Relaxed structures from a DFT study of one HF molecule in porous organosilicate glass (SiCOH) with two methyl groups to three Si (modelled as Si27C18O45H54)

They can include metastable forms, forms that only their symmetry keeps from distorting, and reference structures, such as a clean host or a free molecule. Many lattices were held, and may come from another functional. Learned potentials proposed many of the starting structures, and made any amorphous part.

A cell of the film with one added HF (18 C, 1 F, 55 H, 45 O and 27 Si atoms), relaxed in r2SCAN+rVV10:
146
Lattice="13.1147 -0.3886 -0.0922 -0.3884 13.3201 0.3641 -0.1153 0.3827 12.5071" pbc="T T T"
C 11.495 3.294 0.022
O 3.035 1.016 0.189
H 5.665 12.565 0.314
O 9.425 13.012 0.345
H 11.361 9.748 0.419
C 10.432 10.328 0.381
Si 10.787 12.136 0.432
O 0.807 5.069 0.647
Si 8.346 -0.226 0.672
Si 2.001 11.022 0.655
O 8.063 1.31 1.123
H 11.415 2.961 1.063
Si 2.255 5.633 1.121
H 9.815 10.031 1.237
O 1.652 9.574 1.256
H 8.046 4.379 1.538
Si 3.124 0.315 1.632
H 6.362 3.824 1.551
H 3.396 3.529 1.655
O 2.421 12.048 1.84
O 11.572 12.512 1.816
O 1.97 7.019 1.899
C 7.293 3.845 2.126
O 4.631 0.498 2.178
C 3.124 4.434 2.21
H 4.485 8.767 2.246
Si 2.068 8.53 2.433
O 7.989 12.157 2.379
Si 7.858 2.139 2.506
H 4.042 4.864 2.624
H 6.79 9.333 2.55
O 2.092 1.014 2.657
H 2.477 4.128 3.039
H 7.114 4.412 3.045
C 3.761 8.896 3.058
O 12.647 10.527 3.162
O 9.257 2.149 3.331
Si 11.848 11.932 3.291
O 6.766 1.36 3.442
H 3.848 9.924 3.426
Si 5.556 0.297 3.491
H 8.266 9.28 3.529
C 7.236 9.653 3.495
O 0.941 8.688 3.598
Si 7.254 11.48 3.654
O 5.758 12.101 3.83
H 11.359 6.308 3.935
H 4.043 8.217 3.869
Si 1.227 1.061 4.019
O 10.466 11.656 4.085
O 0.655 2.551 4.288
H 6.677 9.188 4.311
Si 0.242 9.942 4.336
O -0.416 13.373 4.257
H 9.908 7.003 4.687
O 4.704 0.548 4.821
Si 9.875 2.031 4.83
O 11.28 2.838 4.826
C 10.86 6.502 4.891
H 2.804 6.158 5.025
O 8.059 11.897 5.037
O 1.366 10.808 5.115
O 10.214 0.477 5.174
O 2.126 0.644 5.288
O 12.25 8.974 5.267
Si 12.804 2.761 5.38
H 10.651 5.532 5.351
Si 9.649 12.202 5.381
O 0.144 4.678 5.747
Si 3.566 0.26 5.938
H 8.462 3.747 5.889
H 3.09 4.734 6.028
C 2.722 5.766 6.045
Si 11.927 7.539 5.969
H 7.785 2.119 6.101
C 8.713 2.701 6.09
H 2.469 8.423 6.247
H 7.083 12.354 6.295
O 0.247 7.215 6.383
Si 0.967 5.772 6.604
H 3.975 9.283 6.616
Si 2.052 10.794 6.593
H 3.378 6.349 6.697
O 3.138 11.995 6.66
H 12.656 0.71 6.757
C 12.92 1.759 6.926
C 2.917 9.191 6.881
H 9.998 10.273 6.859
C 10.142 11.355 6.929
F 6.581 12.656 7.05
H 9.153 2.645 7.091
H 11.206 11.53 7.13
H 3.865 2.312 7.264
H 0.818 2.173 7.435
O 11.178 7.868 7.375
C 3.889 1.235 7.456
H 12.242 2.16 7.689
O 0.841 11.07 7.653
H 9.568 11.736 7.78
H 4.878 0.983 7.853
H 2.843 8.847 7.917
H 3.138 1.009 8.221
O 0.883 5.411 8.192
H 4.771 10.175 8.88
H 4.672 7.229 9.022
Si 11.535 7.966 8.961
O 12.523 9.222 9.233
Si 0.489 10.789 9.203
O 12.293 6.6 9.402
H 4.372 5.555 9.511
H 4.601 11.823 9.475
H 2.531 3.515 9.612
Si 0.499 6.074 9.621
H 9.469 9.083 9.645
H 9.302 7.321 9.724
C 4.679 10.778 9.788
C 4.538 6.568 9.886
C 9.982 8.155 9.919
O -0.135 12.133 9.858
O 1.847 10.379 9.964
H 3.929 2.527 10.086
O 1.726 6.999 10.132
H 5.607 10.669 10.357
C 3.084 3.108 10.465
H 5.474 6.571 10.454
O 0.192 4.863 10.633
O 1.285 0.907 10.673
Si 3.234 10.267 10.797
Si 3.138 7.158 10.929
H 3.484 3.945 11.048
H 10.189 8.184 10.993
H 6.936 0.154 11.091
O 3.367 8.725 11.298
Si -0.045 12.934 11.259
Si 2.003 2.088 11.54
O 11.596 12.975 11.673
H 10.931 2.904 11.896
H 9.779 10.442 11.973
O 3.111 11.24 12.107
H 6.736 11.843 12.109
Si 0.019 4.345 12.172
O 0.861 2.958 12.29
O 3.067 6.31 12.313
H 10.794 4.595 12.419
O 0.577 11.965 12.402
C 6.549 12.888 12.379

A cell of the film with one added HF (18 C, 1 F, 55 H, 45 O and 27 Si atoms), relaxed in r2SCAN+rVV10:
146
Lattice="13.1147 -0.3886 -0.0922 -0.3884 13.3201 0.3641 -0.1153 0.3827 12.5071" pbc="T T T"
O 9.873 -0.222 -0.035
O 3.135 1.015 0.182
C 10.481 10.408 0.31
H 11.403 9.821 0.389
Si 10.842 12.211 0.436
Si 8.392 -0.212 0.633
O 0.824 5.073 0.632
Si 2.048 11.044 0.682
H 11.47 2.883 0.997
O 8.027 1.297 1.114
Si 2.259 5.651 1.128
H 9.807 10.087 1.112
O 1.682 9.601 1.282
H 7.861 4.346 1.528
Si 3.126 0.345 1.644
H 6.209 3.711 1.61
H 3.412 3.56 1.678
O 1.947 7.037 1.897
O 2.476 12.067 1.868
O 11.581 12.548 1.853
C 7.159 3.78 2.148
C 3.119 4.458 2.232
O 4.57 0.578 2.318
H 4.484 8.733 2.317
H 6.804 9.338 2.261
O 8.064 12.145 2.32
Si 7.822 2.107 2.51
Si 2.06 8.54 2.455
O 1.993 1.049 2.553
H 4.023 4.898 2.666
H 2.458 4.143 3.046
H 6.988 4.345 3.07
C 3.746 8.872 3.114
C 7.228 9.587 3.238
O 12.657 10.564 3.197
O 9.241 2.18 3.296
H 8.254 9.203 3.271
Si 11.852 11.965 3.328
Si 5.586 0.215 3.519
O 6.806 1.27 3.484
H 3.843 9.898 3.485
Si 7.259 11.4 3.513
O 0.917 8.701 3.603
O 5.762 12.028 3.644
H 4.001 8.189 3.931
Si 1.244 1.085 3.983
H 6.645 9.074 4.008
H 11.153 6.291 4.076
O 10.47 11.682 4.113
O 0.711 2.575 4.326
O -0.419 13.411 4.302
Si 0.22 9.943 4.36
Si 9.831 2.016 4.803
O 11.294 2.707 4.799
O 4.862 0.315 4.948
H 2.666 6.142 4.894
H 9.778 7.039 4.918
O 8.011 11.721 4.949
C 10.733 6.524 5.06
O 10.001 0.441 5.172
O 2.251 0.638 5.153
O 1.338 10.778 5.18
O 12.2 8.965 5.253
Si 12.798 2.719 5.398
Si 9.552 12.157 5.366
H 10.543 5.573 5.568
H 8.578 3.873 5.818
O 0.042 4.654 5.804
H 2.996 4.7 5.857
C 2.645 5.737 5.912
Si 3.592 0.206 5.954
H 7.741 2.326 6.044
C 8.723 2.811 6.042
Si 11.894 7.567 6.03
H 7.031 11.233 6.194
H 2.521 8.41 6.255
O 0.209 7.21 6.376
H 3.349 6.302 6.528
Si 0.929 5.765 6.58
H 12.735 0.635 6.732
H 3.977 9.314 6.723
Si 1.995 10.745 6.671
H 9.982 10.236 6.824
O 3.024 11.99 6.801
C 12.938 1.694 6.926
C 2.912 9.169 6.937
F 6.452 10.893 6.874
C 10.009 11.325 6.932
H 9.141 2.733 7.051
H 3.906 2.337 7.154
H 11.026 11.6 7.232
C 3.86 1.277 7.42
H 0.827 2.155 7.45
O 11.238 7.963 7.463
H 12.231 2.038 7.69
O 0.749 10.949 7.709
H 9.325 11.61 7.739
H 4.799 1.014 7.918
H 2.806 8.785 7.956
H 3.047 1.139 8.142
O 0.944 5.436 8.177
H 4.774 10.24 8.867
H 4.73 7.258 9.061
Si 11.557 7.962 9.058
Si 0.471 10.772 9.289
O 12.343 6.587 9.418
O 12.499 9.225 9.443
H 4.434 5.58 9.537
H 4.622 11.859 9.537
H 2.645 3.542 9.619
Si 0.56 6.076 9.615
H 9.419 8.946 9.723
H 9.355 7.178 9.776
C 4.696 10.8 9.803
C 4.593 6.592 9.92
O -0.113 12.159 9.895
C 9.982 8.047 9.995
O 1.864 10.403 10.006
H 4.035 2.534 10.074
O 1.778 7.007 10.135
H 5.631 10.658 10.354
C 3.197 3.119 10.464
H 5.525 6.596 10.495
O 0.273 4.845 10.61
O 1.387 0.922 10.659
Si 3.262 10.282 10.82
Si 3.18 7.173 10.949
H 6.98 0.181 11.053
H 3.605 3.944 11.058
H 10.168 8.073 11.073
O 3.395 8.741 11.319
Si 0.023 12.98 11.282
Si 2.11 2.098 11.532
O 11.69 13.082 11.718
H 11.032 2.83 11.822
H 9.892 10.554 11.858
H 6.875 11.856 11.999
Si 0.086 4.328 12.147
O 3.157 11.252 12.136
O 0.97 2.969 12.282
O 3.092 6.327 12.334
C 6.63 12.876 12.315
H 10.84 4.513 12.354
O 0.632 12.009 12.429
C 11.447 3.61 12.468
H 5.628 12.859 12.756

A cell of the film with one added HF (18 C, 1 F, 55 H, 45 O and 27 Si atoms), relaxed in r2SCAN+rVV10:
146
Lattice="13.1147 -0.3886 -0.0922 -0.3884 13.3201 0.3641 -0.1153 0.3827 12.5071" pbc="T T T"
O 3.141 1.06 0.178
H 5.64 12.486 0.342
F 5.627 8.63 0.423
H 11.471 9.771 0.447
C 10.522 10.312 0.363
Si 10.793 12.133 0.446
O 0.896 5.135 0.651
Si 2.059 11.069 0.682
H 11.498 3.007 1.019
Si 7.947 12.998 1.017
O 8.031 1.213 1.105
Si 2.342 5.694 1.14
H 9.871 9.981 1.181
O 1.777 9.611 1.287
H 6.397 3.758 1.53
H 8.086 4.295 1.486
Si 3.149 0.381 1.636
H 3.512 3.593 1.601
O 2.508 12.101 1.845
O 2.066 7.067 1.943
O 11.501 12.541 1.86
C 7.337 3.773 2.09
C 3.221 4.47 2.189
O 4.59 0.611 2.31
O 8.037 12.066 2.353
O 2.01 1.073 2.548
Si 7.888 2.065 2.481
Si 2.106 8.576 2.502
H 4.524 8.847 2.524
H 6.776 9.284 2.481
H 4.128 4.899 2.627
H 2.572 4.122 2.999
H 7.178 4.353 3.005
O 12.632 10.584 3.195
O 9.311 2.065 3.268
C 3.73 8.952 3.269
Si 11.815 11.98 3.337
C 7.203 9.587 3.44
Si 5.603 0.265 3.523
O 6.817 1.324 3.472
H 8.229 9.205 3.491
O 0.881 8.717 3.567
Si 7.252 11.411 3.621
H 3.768 9.975 3.659
O 5.754 12.069 3.697
O 13.073 -0.263 3.805
Si 1.244 1.095 3.968
H 11.249 6.309 3.956
H 3.946 8.262 4.092
H 6.626 9.115 4.241
O 10.474 11.694 4.176
O 0.738 2.589 4.338
Si 0.193 9.953 4.345
Si 9.868 2.004 4.797
O 11.314 2.738 4.792
H 2.644 6.127 4.847
H 9.82 6.986 4.764
O 4.863 0.421 4.944
C 10.784 6.494 4.93
O 8.016 11.831 4.998
O 2.231 0.601 5.139
O 1.32 10.78 5.164
O 10.085 0.466 5.265
O 12.192 8.963 5.253
Si 12.81 2.707 5.41
H 10.605 5.521 5.397
Si 9.547 12.184 5.425
H 8.559 3.896 5.677
H 3.013 4.713 5.835
Si 3.591 0.213 5.926
O 0.064 4.629 5.869
C 2.652 5.747 5.874
H 7.736 2.351 5.956
C 8.711 2.849 5.958
Si 11.882 7.534 5.971
O 0.205 7.2 6.349
H 2.389 8.393 6.306
H 3.368 6.334 6.456
Si 0.952 5.773 6.582
Si 2.006 10.765 6.638
H 12.768 0.583 6.679
H 3.912 9.22 6.666
O 3.099 11.963 6.707
C 12.927 1.641 6.912
C 2.853 9.154 6.936
H 9.921 10.242 6.876
H 9.101 2.829 6.981
C 10.029 11.326 6.976
H 3.756 2.31 7.201
H 11.079 11.53 7.212
C 3.793 1.241 7.434
O 11.177 7.874 7.397
H 0.797 2.123 7.476
H 12.179 1.934 7.657
O 0.807 11.051 7.709
H 9.421 11.664 7.821
H 4.756 1.039 7.915
H 2.772 8.816 7.974
H 2.999 1.024 8.157
O 1.016 5.505 8.192
H 4.704 10.255 8.81
H 4.717 7.268 9.004
Si 11.518 7.961 8.984
O 12.417 9.277 9.293
Si 0.441 10.787 9.258
H 4.42 11.912 9.348
O 12.371 6.641 9.395
H 4.448 5.602 9.533
H 2.587 3.532 9.589
Si 0.594 6.148 9.616
H 9.368 8.904 9.674
C 4.588 10.888 9.694
H 9.351 7.135 9.753
C 4.605 6.625 9.884
C 9.959 8.023 9.946
O -0.097 12.16 9.921
H 3.979 2.518 10.028
O 1.78 10.293 10.02
O 1.795 7.107 10.144
H 5.526 10.87 10.256
C 3.154 3.114 10.427
H 5.546 6.655 10.443
O 0.324 4.931 10.63
O 1.333 0.931 10.716
Si 3.211 10.333 10.767
Si 3.211 7.212 10.929
H 3.584 3.943 11.001
H 10.162 8.069 11.02
O 3.494 8.797 11.309
Si -0.01 12.969 11.319
H 6.512 13.315 11.447
Si 2.086 2.121 11.54
O 11.637 13.022 11.728
H 11.046 2.965 11.843
H 9.931 10.415 11.925
O 3.118 11.308 12.068
Si 0.126 4.409 12.166
H 6.674 11.706 12.183
O 0.972 3.026 12.29
O 3.143 6.399 12.325
H 10.893 4.651 12.38
H 4.743 8.905 12.371
C 6.517 12.769 12.396
C 11.48 3.734 12.49
O 0.606 12.001 12.469
O 9.285 13.332 12.796

A cell of the film with one added HF (18 C, 1 F, 55 H, 45 O and 27 Si atoms), relaxed in r2SCAN+rVV10:
146
Lattice="13.1147 -0.3886 -0.0922 -0.3884 13.3201 0.3641 -0.1153 0.3827 12.5071" pbc="T T T"
O 3.123 1.017 0.174
O 9.438 12.998 0.326
C 10.495 10.331 0.379
H 11.425 9.758 0.457
Si 10.812 12.143 0.45
O 0.718 5.131 0.686
Si 2.044 11.051 0.686
H 11.466 2.819 1.027
Si 7.96 13.045 0.999
O 8.027 1.254 1.091
Si 2.215 5.653 1.146
H 12.612 5.777 1.149
H 9.843 10.019 1.203
O 1.662 9.614 1.29
F 11.867 6.324 1.378
H 6.363 3.778 1.53
H 8.048 4.333 1.488
Si 3.142 0.348 1.638
H 3.306 3.531 1.691
O 11.563 12.538 1.848
O 1.927 7.048 1.899
O 2.507 12.068 1.861
C 7.304 3.801 2.089
C 3.048 4.441 2.242
O 4.586 0.601 2.298
H 4.476 8.714 2.262
O 7.989 12.089 2.319
Si 7.874 2.098 2.471
Si 2.053 8.554 2.459
H 6.744 9.31 2.488
O 2.008 1.042 2.553
H 3.972 4.861 2.653
H 7.141 4.375 3.007
H 2.394 4.152 3.071
C 3.758 8.865 3.075
O 12.661 10.571 3.2
O 9.297 2.102 3.254
Si 11.842 11.966 3.328
C 7.194 9.614 3.437
H 3.878 9.891 3.441
Si 5.594 0.284 3.523
O 6.81 1.339 3.456
H 8.219 9.227 3.462
O 0.942 8.72 3.632
Si 7.243 11.441 3.613
O 5.742 12.083 3.724
H 11.26 6.434 3.928
H 4.023 8.18 3.887
Si 1.242 1.086 3.973
O 10.475 11.686 4.129
H 6.633 9.142 4.248
O 0.722 2.584 4.295
O -0.423 13.423 4.283
Si 0.24 9.973 4.37
Si 9.876 2.024 4.773
O 11.312 2.775 4.76
H 9.843 7.062 4.789
O 4.855 0.469 4.94
C 10.812 6.568 4.919
H 2.754 6.179 5.01
O 8.031 11.857 4.974
O 10.121 0.479 5.209
O 2.227 0.635 5.162
O 1.369 10.832 5.157
H 10.641 5.575 5.343
O 12.254 9.008 5.306
Si 12.814 2.75 5.362
Si 9.57 12.197 5.387
H 8.566 3.886 5.704
O 0.098 4.678 5.755
Si 3.596 0.254 5.939
H 7.754 2.331 5.963
C 8.726 2.834 5.964
H 3.045 4.734 5.982
C 2.682 5.768 6.023
Si 11.906 7.572 5.995
H 2.418 8.428 6.292
O 0.218 7.22 6.393
Si 0.931 5.775 6.599
H 3.951 9.257 6.606
Si 2.044 10.799 6.638
H 12.72 0.675 6.705
H 3.347 6.336 6.678
O 3.125 12.007 6.728
C 12.933 1.731 6.897
C 2.901 9.189 6.908
H 9.931 10.266 6.856
C 10.056 11.35 6.94
H 9.127 2.798 6.982
H 3.796 2.354 7.211
H 11.113 11.539 7.162
C 3.806 1.285 7.443
H 0.819 2.186 7.429
O 11.186 7.904 7.417
H 12.221 2.086 7.651
O 0.835 11.06 7.702
H 9.464 11.707 7.788
H 4.757 1.058 7.935
H 2.853 8.85 7.947
H 2.999 1.084 8.157
O 0.866 5.405 8.189
H 4.738 10.127 8.89
Si 11.532 7.986 9.005
H 4.753 7.242 9.113
O 12.485 9.265 9.303
Si 0.485 10.799 9.256
O 12.326 6.631 9.422
H 4.593 11.778 9.5
H 2.611 3.557 9.623
H 4.442 5.561 9.565
Si 0.517 6.088 9.615
H 9.321 7.266 9.749
H 9.443 9.033 9.729
C 4.669 10.728 9.801
O -0.085 12.172 9.902
H 3.984 2.509 10.035
C 4.59 6.569 9.962
C 9.979 8.111 9.972
O 1.836 10.352 10.011
O 1.771 6.992 10.097
H 5.601 10.605 10.36
C 3.174 3.115 10.451
O 0.223 4.889 10.65
H 5.503 6.567 10.565
O 1.302 0.976 10.698
Si 3.229 10.24 10.831
H 6.953 0.16 11.046
H 3.622 3.924 11.037
Si 3.147 7.144 10.951
H 10.19 8.105 11.046
Si -0.006 12.985 11.296
O 3.359 8.704 11.352
Si 2.09 2.123 11.547
O 11.635 13.016 11.711
H 11.032 2.773 11.848
H 9.889 10.442 11.946
H 6.793 11.825 11.995
O 3.14 11.232 12.127
Si 0.043 4.342 12.17
O 1.011 3.051 12.329
O 3.009 6.275 12.322
C 6.576 12.852 12.307
H 10.785 4.444 12.406
O 0.636 12.037 12.443
C 11.423 3.56 12.501
H 5.571 12.865 12.743

A cell of the film with one added HF (18 C, 1 F, 55 H, 45 O and 27 Si atoms), relaxed in r2SCAN+rVV10:
146
Lattice="13.1147 -0.3886 -0.0922 -0.3884 13.3201 0.3641 -0.1153 0.3827 12.5071" pbc="T T T"
O 3.118 0.998 0.226
F 12.169 6.81 0.222
H 12.799 6.121 0.411
C 10.507 10.315 0.388
O 9.418 12.972 0.36
H 11.443 9.749 0.457
Si 10.802 12.13 0.482
O 0.736 5.185 0.585
Si 2.039 11.043 0.724
H 11.463 2.884 0.953
Si 7.939 13.007 1.031
O 7.997 1.208 1.141
Si 2.217 5.657 1.145
H 9.857 9.985 1.207
O 1.665 9.598 1.314
H 7.896 4.28 1.493
H 6.236 3.668 1.593
Si 3.12 0.33 1.69
H 3.248 3.5 1.666
O 1.914 7.031 1.931
O 2.493 12.049 1.914
O 11.535 12.528 1.888
C 7.19 3.734 2.125
C 2.974 4.393 2.236
H 4.46 8.7 2.333
O 7.963 12.035 2.34
O 4.555 0.583 2.37
Si 7.824 2.055 2.517
Si 2.035 8.539 2.488
H 6.738 9.249 2.519
O 1.971 1.024 2.588
H 3.881 4.784 2.708
H 2.276 4.084 3.021
H 7.031 4.317 3.038
C 3.728 8.85 3.135
O 12.642 10.561 3.229
O 9.252 2.114 3.29
Si 11.816 11.95 3.365
O 6.796 1.269 3.52
H 8.213 9.189 3.496
C 7.183 9.563 3.467
H 3.842 9.876 3.502
Si 5.569 0.225 3.578
O 0.901 8.699 3.642
Si 7.217 11.391 3.635
O 5.711 12.025 3.742
Si 1.214 1.067 4.013
H 3.981 8.164 3.95
H 11.136 6.329 4.072
O 10.45 11.661 4.164
O 12.661 13.019 4.235
O 0.697 2.565 4.347
H 6.626 9.09 4.281
Si 0.198 9.943 4.395
Si 9.837 2.006 4.805
O 11.279 2.747 4.79
H 2.61 6.197 4.83
H 9.752 7.038 4.929
O 4.84 0.384 5.003
O 8 11.818 4.996
C 10.713 6.531 5.062
O 10.073 0.456 5.223
O 2.212 0.61 5.189
O 1.32 10.778 5.214
O 12.183 8.969 5.294
Si 12.775 2.722 5.407
Si 9.534 12.172 5.414
H 10.533 5.566 5.546
H 8.527 3.861 5.75
O 0.041 4.652 5.812
H 2.98 4.738 5.752
C 2.625 5.772 5.839
Si 3.562 0.21 5.988
H 7.728 2.301 6.019
C 8.697 2.811 6.009
Si 11.863 7.564 6.054
H 3.345 6.328 6.443
O 0.18 7.204 6.394
H 2.394 8.386 6.354
Si 0.931 5.773 6.563
H 12.689 0.64 6.74
H 3.917 9.237 6.656
Si 1.988 10.751 6.697
O 3.053 11.972 6.797
C 12.888 1.698 6.938
H 9.908 10.254 6.9
H 9.109 2.777 7.023
C 2.87 9.155 6.966
C 10.02 11.34 6.975
H 3.771 2.325 7.235
H 11.074 11.542 7.201
C 3.777 1.259 7.479
H 0.769 2.163 7.48
O 11.204 7.946 7.489
H 12.165 2.041 7.686
O 0.77 10.99 7.755
H 9.42 11.698 7.818
H 4.728 1.035 7.973
H 2.835 8.817 8.006
H 2.971 1.069 8.197
O 1.011 5.437 8.159
H 4.712 10.196 8.897
H 4.806 7.231 9.146
Si 11.56 7.948 9.079
Si 0.461 10.776 9.327
O 12.405 6.596 9.382
O 12.469 9.246 9.436
H 4.567 11.833 9.542
H 4.518 5.558 9.642
Si 0.606 6.075 9.591
H 2.676 3.517 9.653
H 9.409 7.085 9.845
H 9.422 8.857 9.848
C 4.657 10.779 9.821
O -0.092 12.168 9.947
C 4.654 6.578 10.013
H 4.029 2.457 10.098
O 1.832 6.977 10.141
C 10.018 7.966 10.069
O 1.836 10.357 10.054
H 5.6 10.651 10.36
C 3.22 3.076 10.495
O 0.297 4.836 10.579
H 5.569 6.603 10.613
O 1.303 0.972 10.738
Si 3.236 10.26 10.863
Si 3.206 7.156 10.991
H 6.937 0.143 11.076
H 3.669 3.887 11.079
H 10.259 7.956 11.135
Si -0.011 12.985 11.339
O 3.402 8.724 11.37
Si 2.107 2.109 11.585
H 11.064 2.788 11.782
O 11.633 13.024 11.756
H 9.906 10.432 11.951
H 6.791 11.803 12.002
Si 0.079 4.349 12.115
O 3.14 11.241 12.167
H 10.819 4.479 12.276
C 6.562 12.822 12.328
O 1.039 3.064 12.351
C 11.447 3.593 12.418
O 3.08 6.308 12.376
O 0.631 12.038 12.487
H 5.556 12.818 12.76

A cell of the film with one added HF (18 C, 1 F, 55 H, 45 O and 27 Si atoms), relaxed in r2SCAN+rVV10:
146
Lattice="13.1147 -0.3886 -0.0922 -0.3884 13.3201 0.3641 -0.1153 0.3827 12.5071" pbc="T T T"
O 9.8 -0.255 -0.045
O 3.08 1.029 0.214
C 10.466 10.398 0.289
O 0.897 5.239 0.393
H 11.394 9.827 0.392
Si 10.785 12.207 0.444
H 11.366 3.272 0.526
Si 2.028 11.093 0.713
Si 2.304 5.743 1.028
Si 7.944 13.089 1.017
H 9.771 10.057 1.065
O 8.009 1.278 1.169
O 1.698 9.623 1.27
H 3.445 3.613 1.423
H 6.59 3.951 1.649
Si 3.068 0.381 1.683
H 8.324 4.328 1.75
O 1.967 7.057 1.908
O 2.425 12.099 1.923
O 11.488 12.542 1.879
C 3.095 4.437 2.054
C 7.488 3.845 2.265
O 7.997 12.088 2.306
O 4.499 0.631 2.37
H 4.461 8.792 2.404
Si 2.037 8.566 2.461
H 6.748 9.317 2.473
O 1.922 1.096 2.574
Si 7.875 2.079 2.575
H 3.958 4.829 2.604
F 11.304 4.292 2.72
H 2.385 4.021 2.776
H 7.319 4.379 3.206
C 3.694 8.919 3.176
O 12.65 10.606 3.215
O 9.271 1.917 3.398
H 11.284 3.68 3.45
C 7.176 9.627 3.43
Si 11.793 11.974 3.352
Si 5.544 0.283 3.549
O 6.728 1.376 3.503
H 8.199 9.238 3.482
O 0.85 8.71 3.564
H 3.768 9.944 3.555
Si 7.224 11.456 3.59
O 5.727 12.105 3.667
O 13.001 -0.248 3.848
Si 1.196 1.077 4.014
H 3.926 8.229 3.994
H 10.886 6.286 4.118
H 6.593 9.164 4.231
O 10.443 11.654 4.17
H 2.223 6.038 4.364
Si 0.164 9.935 4.356
O 0.724 2.565 4.456
O 11.285 2.675 4.808
Si 9.848 1.882 4.911
O 4.838 0.377 4.993
H 9.594 7.095 5.033
O 7.986 11.885 4.964
O 2.201 0.526 5.14
C 10.544 6.559 5.122
O 12.109 8.962 5.21
O 1.297 10.707 5.218
O 10.149 0.367 5.39
H 2.887 4.76 5.387
C 2.458 5.768 5.398
Si 9.528 12.106 5.439
Si 12.771 2.651 5.511
H 10.362 5.629 5.67
H 8.544 3.758 5.821
H 3.22 6.455 5.775
Si 3.552 0.17 5.959
O -0.042 4.573 5.991
Si 11.797 7.571 6
H 7.757 2.201 6.133
C 8.723 2.716 6.105
O 0.103 7.177 6.239
Si 0.932 5.795 6.421
H 3.801 9.11 6.534
H 12.725 0.504 6.742
H 2.226 8.306 6.674
Si 1.972 10.725 6.695
H 9.729 10.079 6.813
O 3.064 11.926 6.754
C 9.924 11.146 6.95
C 12.822 1.564 6.996
C 2.832 9.135 7.045
H 9.142 2.708 7.117
H 3.664 2.296 7.186
H 10.984 11.252 7.204
C 3.729 1.234 7.444
O 11.26 7.977 7.481
H 0.656 2.088 7.62
H 12.019 1.816 7.698
O 0.758 11.025 7.746
H 9.333 11.503 7.799
H 4.702 1.071 7.921
O 1.313 5.652 7.998
H 2.997 8.97 8.113
H 2.949 1.014 8.181
H 4.642 10.653 8.777
H 4.993 7.279 9.09
Si 11.67 7.929 9.053
O 12.593 6.615 9.287
Si 0.468 10.825 9.323
Si 0.86 6.18 9.459
O 12.521 9.252 9.451
H 2.813 3.46 9.578
H 4.509 12.193 9.628
H 4.711 5.647 9.71
C 4.635 11.115 9.768
H 9.579 6.942 9.868
H 9.517 8.709 9.901
O -0.152 12.192 9.932
C 4.838 6.693 10.002
O 2.015 7.143 10.05
C 10.158 7.843 10.089
O 1.859 10.475 10.055
H 4.13 2.413 10.157
H 5.612 10.948 10.228
O 0.628 4.88 10.381
C 3.297 3.05 10.469
H 5.745 6.769 10.608
O 1.352 0.956 10.675
Si 3.288 10.444 10.821
Si 3.376 7.323 10.927
H 3.71 3.885 11.047
H 6.945 0.211 11.056
H 10.414 7.836 11.153
O 3.583 8.905 11.241
Si -0.014 13.017 11.317
H 11.155 3.06 11.36
Si 2.116 2.123 11.526
H 11.004 4.797 11.704
H 9.914 10.544 11.82
O 11.652 13.111 11.752
Si 0.21 4.467 11.91
C 11.516 3.875 11.995
H 6.711 11.884 12.048
O 1.002 3.076 12.214
O 3.15 11.357 12.17
O 3.22 6.527 12.332
C 6.539 12.927 12.333
O 0.607 12.051 12.463
H 5.535 12.992 12.765
